Relaxed crystal structures

Ti5Pd (Cmmm), relaxed in r2SCAN+rVV10:
{"group": "Cmmm", "cell": {"a": 4.341, "b": 13.897, "c": 3.272}, "sites": [["Ti", "2a", 0, 0, 0], ["Ti", "4i", 0, 0.3421, 0], ["Ti", "4j", 0, 0.1752, 0.5], ["Pd", "2c", 0.5, 0, 0.5]]}

Ti2Zn (I4/mmm), relaxed in r2SCAN+rVV10:
{"group": "I4/mmm", "cell": {"a": 3.015, "c": 10.516}, "sites": [["Ti", "4e", 0, 0, 0.3365], ["Zn", "2a", 0, 0, 0]]}

Ti (P63/mmc), relaxed in r2SCAN+rVV10:
{"group": "P6_3/mmc", "cell": {"a": 2.928, "c": 4.625}, "sites": [["Ti", "2c", "1/3", "2/3", 0.25]]}

Ti6AlSn (P-6m2), relaxed in r2SCAN+rVV10:
{"group": "P-6m2", "cell": {"a": 5.808, "c": 4.686}, "sites": [["Ti", "3j", 0.5003, 0.4997, 0], ["Ti", "3k", 0.8357, 0.1643, 0.5], ["Al", "1a", 0, 0, 0], ["Sn", "1d", "1/3", "2/3", 0.5]]}

Ti3CrCo2 (Cmmm), relaxed in r2SCAN+rVV10:
{"group": "Cmmm", "cell": {"a": 4.256, "b": 12.757, "c": 2.964}, "sites": [["Ti", "2a", 0, 0, 0], ["Ti", "4i", 0, 0.3325, 0], ["Cr", "2c", 0.5, 0, 0.5], ["Co", "4j", 0, 0.1664, 0.5]]}

Ti3CrCo2 (P-3m1), relaxed in r2SCAN+rVV10:
{"group": "P-3m1", "cell": {"a": 4.233, "c": 5.129}, "sites": [["Cr", "1a", 0, 0, 0], ["Co", "2d", "1/3", "2/3", 0.3322], ["Ti", "1b", 0, 0, 0.5], ["Ti", "2d", "1/3", "2/3", 0.8353]]}

Ti3CrCo2 (Cmmm), no spin, relaxed in r2SCAN+rVV10:
{"group": "Cmmm", "cell": {"a": 4.161, "b": 12.493, "c": 2.988}, "sites": [["Ti", "2a", 0, 0, 0], ["Ti", "4i", 0, 0.3353, 0], ["Cr", "2c", 0.5, 0, 0.5], ["Co", "4j", 0, 0.1697, 0.5]]}

Ti3CrCo2 (P-3m1), no spin, relaxed in r2SCAN+rVV10:
{"group": "P-3m1", "cell": {"a": 4.179, "c": 5.12}, "sites": [["Cr", "1a", 0, 0, 0], ["Co", "2d", "1/3", "2/3", 0.3389], ["Ti", "1b", 0, 0, 0.5], ["Ti", "2d", "1/3", "2/3", 0.8379]]}

Ti5Pd (P4/mmm), relaxed in r2SCAN+rVV10:
{"group": "P4/mmm", "cell": {"a": 3.12, "c": 10.162}, "sites": [["Pd", "1a", 0, 0, 0], ["Ti", "2h", 0.5, 0.5, 0.1578], ["Ti", "2g", 0, 0, 0.3262], ["Ti", "1d", 0.5, 0.5, 0.5]]}
